Relaxed structures from a DFT study of the reaction O-H* + Sb(OEt)3 → O-Sb(OEt)2* + EtOH (first ligand exchange) on α-cristobalite SiO2(101) with 4.9 single silanols per nm²

They can include metastable forms and reference structures, such as a clean host or a free molecule. Learned potentials proposed many of the starting structures, and made any amorphous part.

A molecule (C6H15O3Sb), relaxed in r2SCAN+rVV10:
25
C6H15O3Sb
Sb -0.028 0.624 2.074
C 0.261 -3.358 0.572
C -0.24 -1.931 0.57
O 0.174 -1.302 1.781
H 1.35 -3.38 0.634
H -0.142 -3.901 1.427
H -0.045 -3.87 -0.342
H 0.158 -1.388 -0.297
H -1.334 -1.909 0.498
C -2.255 2.423 -0.455
C -2.179 0.986 0.012
O -1.825 0.92 1.397
H -2.6 2.469 -1.491
H -1.271 2.889 -0.399
H -2.95 2.991 0.166
H -3.153 0.496 -0.078
H -1.463 0.433 -0.602
C 2.338 0.927 -1.431
C 2.118 0.749 0.055
O 0.789 1.161 0.366
H 2.19 1.97 -1.714
H 1.635 0.315 -1.996
H 3.353 0.633 -1.706
H 2.273 -0.301 0.337
H 2.843 1.352 0.619

A slab (C6H31O67SbSi32), relaxed in r2SCAN+rVV10 with the first 40 atoms held:
137
Lattice="12.8567 0 0 -2.0524 12.6918 0 0 0 27.5" pbc="T T F"
H 7.08 2.814 6
H 3.353 5.987 6
H -0.375 9.16 6
H 8.755 12.333 6
H 1.73 0.184 6.474
H 10.859 3.357 6.474
H 7.132 6.53 6.474
H 3.405 9.703 6.474
O 5.86 1.102 7.332
O 2.133 4.275 7.332
O 11.262 7.448 7.332
O 7.535 10.621 7.332
Si 6.589 2.542 7.355
Si 2.862 5.715 7.355
Si -0.866 8.888 7.355
Si 8.264 12.061 7.355
Si 2.254 0.295 7.843
O 9.267 0.518 7.773
Si 11.383 3.467 7.843
O 5.539 3.691 7.773
Si 7.656 6.64 7.843
O 1.812 6.864 7.773
Si 3.929 9.813 7.843
O 10.941 10.037 7.773
O 0 2.816 7.898
O 9.129 5.989 7.898
O 5.402 9.162 7.898
O 1.675 12.335 7.898
Si 5.232 0.017 8.345
O 2.383 1.84 8.29
Si 1.505 3.19 8.345
O 11.512 5.013 8.29
Si 10.634 6.363 8.345
O 7.785 8.186 8.29
Si 6.907 9.536 8.345
O 4.058 11.358 8.29
O 7.806 2.577 8.414
O 4.078 5.75 8.414
O 0.351 8.923 8.414
O 9.481 12.096 8.414
Si 9.101 1.72 8.844
O 10.409 2.67 8.866
Si 5.379 4.892 8.854
O 6.681 5.848 8.863
Si 1.649 8.065 8.858
O 2.955 9.017 8.865
Si 10.775 11.241 8.852
O -0.77 12.185 8.867
O 5.276 0.617 9.841
O 1.568 3.807 9.833
O 10.675 7 9.825
O 6.933 10.165 9.831
O 8.856 1.15 10.332
O 5.202 4.324 10.355
O 1.439 7.517 10.366
O 10.523 10.71 10.358
O 0.152 2.082 11.207
O 9.249 5.278 11.203
O 5.503 8.471 11.236
Si 4.645 0.35 11.298
Si 0.924 3.505 11.277
Si 10.023 6.699 11.262
Si 6.28 9.891 11.277
O 1.822 11.617 11.293
O 3.62 1.552 11.625
O -0.127 4.69 11.605
O 8.99 7.885 11.627
O 5.26 11.085 11.645
Si 9.403 1.322 11.841
Si 5.682 4.513 11.892
Si 1.914 7.672 11.909
Si 11.035 10.86 11.884
O 10.871 0.67 11.953
O -0.349 10.218 11.997
O 7.163 3.913 12.122
O 3.402 7.082 12.097
Si 12.382 1.105 12.338
O 9.541 2.876 12.264
O 5.78 6.074 12.299
O 5.804 0.365 12.427
O 2.068 3.511 12.418
Si 8.716 4.26 12.354
O 11.185 6.692 12.387
Si 4.942 7.451 12.371
O 1.977 9.215 12.385
O 7.45 9.882 12.397
Si 1.169 10.618 12.388
O -1.713 12.394 12.391
Si -0.361 5.809 12.748
O 8.395 0.545 12.832
Si 3.406 2.67 12.782
O 4.645 3.712 12.832
O 0.904 6.811 12.839
Si 8.764 9.017 12.758
O 10.029 10.024 12.846
Si 5.088 12.219 12.794
O 12.467 1.94 13.723
O 8.954 4.969 13.808
O 5.092 8.157 13.834
O 1.258 11.379 13.817
H 9.866 4.931 14.131
H -0.573 8.747 14.14
H 3.438 0.988 14.206
O 3.226 1.93 14.215
H -0.45 4.125 14.191
O -0.705 5.059 14.154
H 5.989 8.221 14.186
O 8.475 8.306 14.197
H 8.686 7.366 14.257
H 4.602 10.668 14.316
O 4.997 11.544 14.264
H 0.629 11.088 14.515
H 12.38 1.43 14.569
H 9.063 11.866 14.714
H 9.847 1.298 15.218
C -0.617 8.566 15.215
H -1.151 7.626 15.372
H 10.517 9.818 15.498
H 0.398 8.447 15.597
O -0.586 10.909 15.731
C 9.041 12.308 15.717
H 6.91 12.548 15.717
C 9.854 0.455 15.912
O 12.262 0.456 15.865
C -1.341 9.685 15.919
H 9.087 11.494 16.446
Sb -0.939 12.586 16.685
H 9.805 0.846 16.931
H -1.437 9.49 16.988
O -1.796 11.637 18.161
H 11.705 0.445 18.525
H 8.592 10.896 18.808
C 10.18 12.33 19.052
C 9.184 11.34 19.611
H 12.815 0.093 19.861
H 9.7 10.54 20.141
H 8.504 11.837 20.305

A slab (C6H31O67SbSi32), relaxed in r2SCAN+rVV10 with the first 40 atoms held:
137
Lattice="12.8567 0 0 -2.0524 12.6918 0 0 0 27.5" pbc="T T F"
H 7.08 2.814 6
H 3.353 5.987 6
H -0.375 9.16 6
H 8.755 12.333 6
H 1.73 0.184 6.474
H 10.859 3.357 6.474
H 7.132 6.53 6.474
H 3.405 9.703 6.474
O 5.86 1.102 7.332
O 2.133 4.275 7.332
O 11.262 7.448 7.332
O 7.535 10.621 7.332
Si 6.589 2.542 7.355
Si 2.862 5.715 7.355
Si -0.866 8.888 7.355
Si 8.264 12.061 7.355
Si 2.254 0.295 7.843
O 9.267 0.518 7.773
Si 11.383 3.467 7.843
O 5.539 3.691 7.773
Si 7.656 6.64 7.843
O 1.812 6.864 7.773
Si 3.929 9.813 7.843
O 10.941 10.037 7.773
O 0 2.816 7.898
O 9.129 5.989 7.898
O 5.402 9.162 7.898
O 1.675 12.335 7.898
Si 5.232 0.017 8.345
O 2.383 1.84 8.29
Si 1.505 3.19 8.345
O 11.512 5.013 8.29
Si 10.634 6.363 8.345
O 7.785 8.186 8.29
Si 6.907 9.536 8.345
O 4.058 11.358 8.29
O 7.806 2.577 8.414
O 4.078 5.75 8.414
O 0.351 8.923 8.414
O 9.481 12.096 8.414
Si 9.106 1.721 8.847
O 10.41 2.674 8.865
Si 5.379 4.892 8.853
O 6.68 5.849 8.863
Si 1.648 8.062 8.852
O 2.952 9.018 8.865
Si 10.778 11.24 8.851
O -0.773 12.19 8.867
O 5.219 0.627 9.843
O 1.555 3.846 9.81
O 10.682 7.015 9.818
O 6.926 10.163 9.834
O 8.912 1.156 10.347
O 1.437 7.467 10.339
O 5.21 4.311 10.351
O 10.555 10.689 10.355
O 0.199 2.114 11.23
O 9.264 5.305 11.2
Si 4.631 0.405 11.333
Si 0.922 3.564 11.256
Si 10.03 6.73 11.257
O 5.486 8.521 11.287
Si 6.285 9.927 11.295
O 1.816 11.668 11.385
O -0.159 4.717 11.588
O 8.997 7.917 11.616
O 3.618 1.611 11.701
O 5.296 11.147 11.659
Si 9.456 1.348 11.858
Si 5.721 4.53 11.875
Si 1.946 7.637 11.867
Si 11.08 10.844 11.877
O 10.931 0.717 12.023
O 3.422 7.016 12.046
O -0.314 10.19 12.025
O 7.196 3.913 12.101
O 5.837 6.098 12.237
Si 12.465 1.105 12.349
O 9.585 2.908 12.265
Si 8.74 4.282 12.348
O 2.045 9.192 12.278
O -1.646 12.39 12.342
O 5.846 0.451 12.396
O 2.09 3.639 12.361
O 11.19 6.733 12.386
Si 4.943 7.439 12.37
O 7.467 9.909 12.405
Si 1.214 10.573 12.415
Si -0.361 5.842 12.734
O 8.453 0.569 12.85
Si 3.405 2.791 12.797
O 0.922 6.818 12.824
Si 8.783 9.042 12.759
O 10.05 10.048 12.845
Si 5.107 12.293 12.796
O 4.696 3.757 12.852
O -0.185 1.877 13.769
O 8.96 4.994 13.804
O 5.018 8.052 13.87
O 1.362 11.17 13.908
H 9.87 4.966 14.132
O -0.706 5.093 14.144
H -0.408 4.176 14.209
H 8.662 7.373 14.236
H 5.88 8.322 14.202
O 8.524 8.328 14.199
H -0.65 8.637 14.157
O 3.13 2.211 14.288
O 4.966 11.658 14.279
H 2.196 2.025 14.429
H 4.138 11.207 14.475
H 12.46 1.346 14.583
H 0.706 10.895 14.58
H 9.014 11.792 14.718
H 9.879 1.268 15.211
C -0.691 8.432 15.227
H 11.612 7.501 15.37
H 0.324 8.283 15.598
H 10.473 9.713 15.551
C 9.02 12.241 15.718
O 12.278 0.341 15.846
O -0.6 10.761 15.772
H 6.9 12.566 15.754
C 9.871 0.439 15.922
C -1.382 9.554 15.957
H 9.042 11.431 16.452
Sb -0.946 12.443 16.7
H 9.858 0.85 16.933
H -1.467 9.347 17.025
O -1.842 11.531 18.175
H 11.729 0.398 18.547
H 8.527 10.911 18.896
C 10.185 12.273 19.075
C 9.165 11.332 19.674
H 0.001 0.026 19.862
H 9.663 10.513 20.194
H 8.533 11.864 20.388

A slab (C6H31O67SbSi32), relaxed in r2SCAN+rVV10 with the first 40 atoms held:
137
Lattice="12.8567 0 0 -2.0524 12.6918 0 0 0 27.5" pbc="T T F"
H 7.08 2.814 6
H 3.353 5.987 6
H -0.375 9.16 6
H 8.755 12.333 6
H 1.73 0.184 6.474
H 10.859 3.357 6.474
H 7.132 6.53 6.474
H 3.405 9.703 6.474
O 5.86 1.102 7.332
O 2.133 4.275 7.332
O 11.262 7.448 7.332
O 7.535 10.621 7.332
Si 6.589 2.542 7.355
Si 2.862 5.715 7.355
Si -0.866 8.888 7.355
Si 8.264 12.061 7.355
Si 2.254 0.294 7.843
O 9.266 0.518 7.774
Si 11.383 3.467 7.843
O 5.539 3.691 7.774
Si 7.656 6.64 7.843
O 1.812 6.864 7.774
Si 3.929 9.813 7.843
O 10.942 10.037 7.774
O 0 2.816 7.898
O 9.129 5.989 7.898
O 5.402 9.162 7.898
O 1.675 12.335 7.898
Si 5.232 0.017 8.345
O 2.383 1.84 8.29
Si 1.505 3.19 8.345
O 11.512 5.013 8.29
Si 10.634 6.363 8.345
O 7.785 8.186 8.29
Si 6.907 9.536 8.345
O 4.058 11.358 8.29
O 7.806 2.577 8.414
O 4.078 5.75 8.414
O 0.351 8.923 8.414
O 9.48 12.096 8.414
Si 1.647 8.069 8.85
Si 10.776 11.239 8.847
Si 9.106 1.719 8.853
O 10.407 2.676 8.863
Si 5.375 4.892 8.859
O 6.682 5.842 8.865
O 2.958 9.013 8.867
O -0.773 12.189 8.865
O 5.295 0.628 9.835
O 1.551 3.83 9.823
O 10.646 6.984 9.837
O 6.955 10.149 9.833
O 8.926 1.138 10.348
O 10.541 10.674 10.339
O 5.159 4.349 10.368
O 1.403 7.54 10.359
O 0.122 2.096 11.181
O 1.851 11.583 11.227
Si 4.664 0.323 11.284
Si 0.896 3.515 11.257
O 9.221 5.313 11.279
Si 10.008 6.727 11.295
O 5.581 8.433 11.273
Si 6.328 9.873 11.289
O 3.61 1.504 11.612
O -0.143 4.694 11.625
O 5.285 11.06 11.618
O 9.01 7.934 11.675
Si 11.097 10.848 11.846
Si 9.415 1.333 11.88
Si 5.642 4.495 11.91
Si 1.925 7.671 11.88
O 3.402 7.046 11.995
O -0.289 10.202 11.952
O 10.897 0.73 12.1
O 7.122 3.883 12.082
Si 12.445 1.087 12.34
O 9.511 2.895 12.274
O -1.623 12.404 12.266
O 5.812 0.341 12.42
O 2.054 3.498 12.385
Si 8.657 4.262 12.385
O 5.722 6.038 12.392
O 11.197 6.707 12.398
Si 4.923 7.447 12.378
O 2.017 9.196 12.427
O 7.488 9.909 12.411
Si 1.219 10.612 12.362
O 8.388 0.528 12.825
Si 3.371 2.626 12.752
O 4.621 3.648 12.845
Si -0.356 5.829 12.756
O 0.927 6.818 12.835
Si 8.824 9.083 12.81
O 10.099 10.072 12.845
Si 5.095 12.182 12.777
O -0.192 1.818 13.788
O 5.023 8.232 13.797
O 1.302 11.42 13.762
O 8.761 4.906 13.871
H 0.709 1.765 14.137
H 3.265 0.931 14.188
O 3.042 1.874 14.161
H -0.476 4.174 14.244
O -0.622 5.128 14.203
H 9.636 5.137 14.201
H 5.039 10.487 14.189
O 4.926 11.446 14.209
O 8.701 8.458 14.297
H 2.619 5.128 14.371
H 7.926 7.92 14.478
H 4.333 8.001 14.47
H 1.581 10.933 14.579
C 2.69 5.067 15.458
O 3.182 7.468 15.532
H 4.609 6.027 15.625
H 3.086 4.085 15.725
Sb 1.341 8.124 15.83
H 1.68 5.142 15.873
O 1.975 9.991 15.877
H 3.078 12.411 15.937
C 3.586 6.162 15.989
H 3.998 10.134 16.315
C 3.04 10.424 16.751
C 2.953 11.923 16.904
H 3.608 6.163 17.082
H 1.993 12.214 17.334
H 3.75 12.276 17.56
O 1.515 7.72 17.737
H 2.934 9.916 17.714
H -0.554 7.594 18.029
H 0.148 9.977 18.403
C 0.366 7.835 18.581
C 0.268 9.221 19.183
H 0.476 7.08 19.363
H 1.171 9.453 19.749
H -0.59 9.288 19.856

A slab (C4H25O66SbSi32), relaxed in r2SCAN+rVV10 with the first 40 atoms held:
128
Lattice="12.8567 0 0 -2.0524 12.6918 0 0 0 27.5" pbc="T T F"
H 7.08 2.814 6
H 3.353 5.987 6
H -0.375 9.16 6
H 8.755 12.333 6
H 1.73 0.184 6.474
H 10.859 3.357 6.474
H 7.132 6.53 6.474
H 3.405 9.703 6.474
O 5.86 1.102 7.332
O 2.133 4.275 7.332
O 11.262 7.448 7.332
O 7.535 10.621 7.332
Si 6.589 2.542 7.355
Si 2.862 5.715 7.355
Si -0.866 8.888 7.355
Si 8.264 12.061 7.355
Si 2.254 0.295 7.843
O 9.267 0.518 7.773
Si 11.383 3.467 7.843
O 5.539 3.691 7.773
Si 7.656 6.64 7.843
O 1.812 6.864 7.773
Si 3.929 9.813 7.843
O 10.941 10.037 7.773
O 0 2.816 7.898
O 9.129 5.989 7.898
O 5.402 9.162 7.898
O 1.675 12.335 7.898
Si 5.232 0.017 8.345
O 2.383 1.84 8.29
Si 1.505 3.19 8.345
O 11.512 5.013 8.29
Si 10.634 6.363 8.345
O 7.785 8.186 8.29
Si 6.907 9.536 8.345
O 4.058 11.358 8.29
O 7.806 2.577 8.414
O 4.078 5.75 8.414
O 0.351 8.923 8.414
O 9.481 12.096 8.414
Si 10.776 11.238 8.849
Si 9.108 1.719 8.854
O 10.407 2.678 8.863
Si 5.378 4.893 8.855
O 6.68 5.848 8.863
Si 1.65 8.066 8.854
O 2.954 9.02 8.864
O -0.774 12.189 8.865
O 5.231 0.645 9.835
O 1.521 3.837 9.818
O 10.658 7.002 9.825
O 6.946 10.174 9.823
O 10.536 10.664 10.338
O 8.941 1.147 10.357
O 5.195 4.329 10.359
O 1.46 7.5 10.357
O 0.105 2.139 11.238
O 9.203 5.327 11.233
O 5.473 8.508 11.221
Si 4.584 0.405 11.297
Si 0.86 3.574 11.26
Si 9.985 6.746 11.262
Si 6.267 9.92 11.255
O 1.743 11.681 11.268
O -0.18 4.766 11.595
O 8.958 7.945 11.598
O 5.252 11.13 11.579
O 3.588 1.62 11.664
Si 9.413 1.354 11.895
Si 5.662 4.537 11.897
Si 1.924 7.696 11.896
Si 11.05 10.841 11.862
O -0.34 10.195 12.016
O 3.404 7.099 12.138
O 10.887 0.759 12.164
O 7.134 3.927 12.153
O 9.509 2.919 12.281
O 5.782 6.104 12.279
O 2.029 9.254 12.312
O -1.667 12.398 12.269
O 5.772 0.406 12.399
Si 12.445 1.107 12.386
O 2.023 3.623 12.374
Si 8.682 4.3 12.381
O 11.142 6.764 12.393
Si 4.949 7.482 12.369
O 7.416 9.933 12.395
Si 1.177 10.629 12.37
Si -0.396 5.892 12.741
Si 8.736 9.067 12.747
Si 5.044 12.244 12.737
O 8.358 0.561 12.83
Si 3.334 2.765 12.792
O 4.612 3.762 12.847
O 0.879 6.884 12.83
O 10.012 10.057 12.829
O -0.151 1.79 13.843
O 8.915 4.997 13.84
O 5.173 8.199 13.822
O 1.289 11.322 13.812
H 0.774 1.806 14.138
O 2.935 2.141 14.222
H 9.823 4.958 14.17
O -0.747 5.174 14.161
H 6.073 8.138 14.173
O 8.392 8.343 14.166
H 5.067 10.555 14.192
O 4.803 11.484 14.163
H -0.353 4.311 14.33
H 8.741 7.455 14.304
H 6.435 2.039 14.56
H 3.538 1.511 14.694
H -0.457 12.535 15.033
H 10.911 10.582 15.412
O 4.507 0.45 15.512
H 5.335 3.011 15.545
C 6.114 2.247 15.582
Sb 2.1 11.194 15.583
H 10.073 12.1 15.772
C -0.657 12.184 16.05
H 6.965 2.653 16.133
C 10.885 11.439 16.087
H 6.417 0.251 16.314
C 5.612 0.992 16.259
O 0.395 11.318 16.496
H 1.37 0.367 16.71
H 10.673 11.081 17.095
H 5.278 1.212 17.279

A slab (C4H25O66SbSi32), relaxed in r2SCAN+rVV10 with the first 40 atoms held:
128
Lattice="12.8567 0 0 -2.0524 12.6918 0 0 0 27.5" pbc="T T F"
H 7.08 2.814 6
H 3.353 5.987 6
H -0.375 9.16 6
H 8.755 12.333 6
H 1.73 0.184 6.474
H 10.859 3.357 6.474
H 7.132 6.53 6.474
H 3.405 9.703 6.474
O 5.86 1.102 7.332
O 2.133 4.275 7.332
O 11.262 7.448 7.332
O 7.535 10.621 7.332
Si 6.589 2.542 7.355
Si 2.862 5.715 7.355
Si -0.866 8.888 7.355
Si 8.264 12.061 7.355
Si 2.254 0.295 7.843
O 9.267 0.518 7.773
Si 11.383 3.467 7.843
O 5.539 3.691 7.773
Si 7.656 6.64 7.843
O 1.812 6.864 7.773
Si 3.929 9.813 7.843
O 10.941 10.037 7.773
O 0 2.816 7.898
O 9.129 5.989 7.898
O 5.402 9.162 7.898
O 1.675 12.335 7.898
Si 5.232 0.017 8.345
O 2.383 1.84 8.29
Si 1.505 3.19 8.345
O 11.512 5.013 8.29
Si 10.634 6.363 8.345
O 7.785 8.186 8.29
Si 6.907 9.536 8.345
O 4.058 11.358 8.29
O 7.806 2.577 8.414
O 4.078 5.75 8.414
O 0.351 8.923 8.414
O 9.481 12.096 8.414
Si 10.777 11.238 8.85
Si 9.108 1.72 8.853
O 10.407 2.678 8.864
Si 5.378 4.893 8.857
O 6.681 5.847 8.863
Si 1.65 8.066 8.853
O 2.954 9.02 8.864
O -0.774 12.19 8.865
O 5.231 0.642 9.837
O 1.518 3.846 9.812
O 10.657 7.004 9.824
O 6.951 10.174 9.822
O 10.544 10.662 10.34
O 8.941 1.147 10.357
O 5.193 4.337 10.366
O 1.456 7.5 10.355
O 0.108 2.153 11.241
O 9.202 5.338 11.238
O 5.476 8.509 11.22
Si 4.583 0.411 11.298
Si 0.858 3.59 11.255
Si 9.984 6.756 11.262
Si 6.268 9.923 11.252
O 1.739 11.69 11.286
O -0.184 4.779 11.592
O 8.962 7.96 11.597
O 5.251 11.135 11.565
O 3.59 1.632 11.658
Si 9.415 1.358 11.893
Si 5.661 4.541 11.906
Si 1.923 7.7 11.893
Si 11.053 10.849 11.865
O -0.339 10.202 12.034
O 3.403 7.101 12.129
O 10.89 0.768 12.164
O 7.135 3.936 12.156
O 9.507 2.924 12.275
O 5.777 6.108 12.295
O 2.034 9.257 12.305
O -1.663 12.409 12.257
O 5.772 0.412 12.402
Si 12.449 1.116 12.385
O 2.032 3.652 12.358
Si 8.684 4.306 12.383
O 11.141 6.776 12.394
Si 4.945 7.487 12.368
O 7.413 9.942 12.395
Si 1.18 10.631 12.386
Si -0.397 5.903 12.741
Si 8.737 9.079 12.748
Si 5.047 12.244 12.727
O 8.359 0.561 12.828
Si 3.327 2.776 12.784
O 0.88 6.891 12.832
O 10.008 10.075 12.834
O 4.62 3.756 12.861
O -0.143 1.792 13.845
O 8.921 4.996 13.843
O 5.157 8.217 13.818
O 1.302 11.302 13.836
H 0.785 1.812 14.133
O 4.803 11.472 14.147
O 2.9 2.147 14.204
H 9.832 4.96 14.169
O -0.751 5.183 14.16
H 6.051 8.149 14.182
O 8.393 8.352 14.165
H 5.031 10.532 14.156
H -0.343 4.328 14.338
H 8.752 7.47 14.307
H 3.491 1.502 14.681
H 6.18 1.476 14.849
H -0.592 12.35 15.056
O 4.468 0.531 15.51
Sb 2.16 11.259 15.593
C 5.715 1.187 15.798
H 4.783 3.096 16.139
C -0.659 12.116 16.124
H 6.398 0.494 16.298
H -1.536 11.474 16.259
O 0.476 11.348 16.541
H 0.346 1.216 16.676
C 5.457 2.408 16.651
H 2.111 1.349 16.783
H 6.395 2.93 16.845
C 1.261 0.686 16.95
H 5.008 2.128 17.606
H 1.215 0.441 18.012

A slab (C4H25O66SbSi32), relaxed in r2SCAN+rVV10 with the first 40 atoms held:
128
Lattice="12.8567 0 0 -2.0524 12.6918 0 0 0 27.5" pbc="T T F"
H 7.08 2.814 6
H 3.353 5.987 6
H -0.375 9.16 6
H 8.755 12.333 6
H 1.73 0.184 6.474
H 10.859 3.357 6.474
H 7.132 6.53 6.474
H 3.405 9.703 6.474
O 5.86 1.102 7.332
O 2.133 4.275 7.332
O 11.262 7.448 7.332
O 7.535 10.621 7.332
Si 6.589 2.542 7.355
Si 2.862 5.715 7.355
Si -0.866 8.888 7.355
Si 8.264 12.061 7.355
Si 2.254 0.295 7.843
O 9.267 0.518 7.773
Si 11.383 3.467 7.843
O 5.539 3.691 7.773
Si 7.656 6.64 7.843
O 1.812 6.864 7.773
Si 3.929 9.813 7.843
O 10.941 10.037 7.773
O 0 2.816 7.898
O 9.129 5.989 7.898
O 5.402 9.162 7.898
O 1.675 12.335 7.898
Si 5.232 0.017 8.345
O 2.383 1.84 8.29
Si 1.505 3.19 8.345
O 11.512 5.013 8.29
Si 10.634 6.363 8.345
O 7.785 8.186 8.29
Si 6.907 9.536 8.345
O 4.058 11.358 8.29
O 7.806 2.577 8.414
O 4.078 5.75 8.414
O 0.351 8.923 8.414
O 9.481 12.096 8.414
Si 10.777 11.238 8.85
Si 9.108 1.72 8.854
O 10.407 2.678 8.864
Si 5.378 4.892 8.856
O 6.681 5.847 8.863
Si 1.65 8.066 8.854
O 2.954 9.02 8.864
O -0.774 12.19 8.865
O 5.232 0.646 9.836
O 1.517 3.844 9.814
O 10.658 7.004 9.824
O 6.948 10.173 9.823
O 10.543 10.664 10.339
O 8.942 1.146 10.357
O 5.192 4.331 10.362
O 1.459 7.499 10.355
O 0.11 2.147 11.243
O 9.204 5.33 11.23
O 5.475 8.504 11.22
Si 4.582 0.406 11.296
Si 0.86 3.584 11.257
Si 9.984 6.75 11.261
Si 6.267 9.917 11.254
O 1.741 11.682 11.266
O -0.183 4.773 11.595
O 8.957 7.949 11.597
O 5.25 11.128 11.573
O 3.585 1.62 11.666
Si 9.415 1.356 11.894
Si 5.661 4.534 11.902
Si 1.924 7.698 11.895
Si 11.053 10.845 11.864
O -0.338 10.2 12.03
O 7.136 3.93 12.149
O 3.402 7.099 12.137
O 10.889 0.764 12.166
O 9.509 2.921 12.279
O 5.777 6.101 12.287
O 2.033 9.256 12.305
O -1.666 12.403 12.266
O 5.769 0.404 12.402
Si 12.448 1.113 12.389
O 2.034 3.645 12.359
Si 8.684 4.303 12.379
O 11.14 6.77 12.393
Si 4.947 7.481 12.369
O 7.413 9.934 12.395
Si 1.182 10.632 12.375
Si -0.398 5.899 12.741
Si 8.736 9.07 12.746
Si 5.045 12.241 12.73
O 8.357 0.559 12.827
Si 3.328 2.769 12.79
O 0.878 6.889 12.83
O 10.009 10.063 12.827
O 4.621 3.749 12.857
O -0.146 1.793 13.847
O 8.919 4.999 13.837
O 5.17 8.205 13.819
O 1.313 11.324 13.814
H 0.783 1.822 14.132
O 2.896 2.15 14.212
H 9.828 4.961 14.165
O -0.752 5.182 14.161
H 6.069 8.143 14.172
O 8.394 8.346 14.165
H 5.034 10.54 14.173
O 4.806 11.479 14.157
H -0.35 4.325 14.34
H 8.749 7.461 14.306
H 3.459 1.485 14.691
H 6.255 1.242 14.963
H -0.461 12.516 15.018
H 10.95 10.532 15.393
O 4.411 0.507 15.563
Sb 2.124 11.228 15.592
H 10.076 12.03 15.747
C 5.62 1.219 15.854
C -0.658 12.163 16.036
H 5.312 2.248 16.062
C 10.901 11.389 16.067
O 0.411 11.32 16.488
H 1.348 0.346 16.694
H 4.709 12.343 16.806
C 6.378 0.649 17.031
H 10.694 11.026 17.074
H 7.237 1.282 17.262
H 5.741 0.6 17.916

A slab (C4H25O66SbSi32), relaxed in r2SCAN+rVV10 with the first 40 atoms held:
128
Lattice="12.8567 0 0 -2.0524 12.6918 0 0 0 27.5" pbc="T T F"
H 7.08 2.814 6
H 3.353 5.987 6
H -0.375 9.16 6
H 8.755 12.333 6
H 1.73 0.184 6.474
H 10.859 3.357 6.474
H 7.132 6.53 6.474
H 3.405 9.703 6.474
O 5.86 1.102 7.332
O 2.133 4.275 7.332
O 11.262 7.448 7.332
O 7.535 10.621 7.332
Si 6.589 2.542 7.355
Si 2.862 5.715 7.355
Si -0.866 8.888 7.355
Si 8.264 12.061 7.355
Si 2.254 0.294 7.843
O 9.266 0.518 7.774
Si 11.383 3.467 7.843
O 5.539 3.691 7.774
Si 7.656 6.64 7.843
O 1.812 6.864 7.774
Si 3.929 9.813 7.843
O 10.942 10.037 7.774
O 0 2.816 7.898
O 9.129 5.989 7.898
O 5.402 9.162 7.898
O 1.675 12.335 7.898
Si 5.232 0.017 8.345
O 2.383 1.84 8.29
Si 1.505 3.19 8.345
O 11.512 5.013 8.29
Si 10.634 6.363 8.345
O 7.785 8.186 8.29
Si 6.907 9.536 8.345
O 4.058 11.358 8.29
O 7.806 2.577 8.414
O 4.078 5.75 8.414
O 0.351 8.923 8.414
O 9.48 12.096 8.414
Si 10.777 11.238 8.85
Si 9.108 1.719 8.854
O 10.407 2.677 8.864
Si 5.378 4.893 8.857
O 6.681 5.848 8.864
Si 1.65 8.065 8.853
O 2.953 9.02 8.864
O -0.774 12.191 8.865
O 5.226 0.637 9.84
O 1.517 3.845 9.813
O 10.656 7.005 9.823
O 6.952 10.174 9.821
O 10.55 10.666 10.341
O 8.94 1.148 10.358
O 5.195 4.337 10.365
O 1.455 7.495 10.353
O 0.108 2.153 11.246
O 9.201 5.336 11.235
O 5.459 8.517 11.213
Si 6.259 9.926 11.248
Si 4.579 0.416 11.305
Si 0.858 3.591 11.257
Si 9.981 6.756 11.261
O 1.727 11.699 11.305
O -0.186 4.78 11.59
O 8.953 7.955 11.595
O 5.249 11.145 11.556
O 3.593 1.642 11.664
Si 9.413 1.36 11.895
Si 5.661 4.549 11.904
Si 1.92 7.698 11.892
Si 11.049 10.85 11.869
O 3.398 7.097 12.134
O -0.345 10.203 12.054
O 10.888 0.769 12.165
O 7.133 3.941 12.158
O 9.504 2.925 12.277
O 5.78 6.118 12.283
O 2.032 9.257 12.294
O -1.668 12.409 12.269
O 5.771 0.415 12.406
Si 12.446 1.118 12.391
O 2.028 3.655 12.362
Si 8.683 4.308 12.384
O 11.137 6.777 12.393
Si 4.94 7.492 12.364
O 7.4 9.935 12.395
Si 1.178 10.629 12.399
Si -0.402 5.903 12.739
Si 8.726 9.076 12.744
Si 5.046 12.246 12.725
O 8.358 0.563 12.83
Si 3.329 2.787 12.789
O 0.874 6.894 12.83
O 9.994 10.073 12.822
O 4.617 3.772 12.861
O -0.153 1.798 13.85
O 8.921 4.999 13.843
O 5.157 8.225 13.812
O 1.31 11.277 13.857
H 0.773 1.824 14.14
H 5.032 10.522 14.143
O 4.809 11.463 14.141
O 2.909 2.163 14.213
H 9.833 4.967 14.167
O -0.757 5.182 14.157
H 6.053 8.158 14.172
O 8.387 8.353 14.164
H -0.359 4.322 14.33
H 8.751 7.473 14.311
H 3.497 1.518 14.691
H 6.131 1.592 14.861
H -0.367 12.614 15.123
H -1.588 10.435 15.203
O 4.487 0.528 15.498
H 10.196 11.805 15.526
Sb 2.187 11.259 15.607
C 5.726 1.192 15.798
C -1.81 11.236 15.911
C -0.608 12.137 16.078
H 6.455 0.474 16.187
H 4.752 3.016 16.389
O 0.505 11.37 16.556
H 1.247 0.237 16.809
C 5.479 2.307 16.787
H 10.765 10.785 16.864
H 6.41 2.843 16.986
H 5.097 1.912 17.729
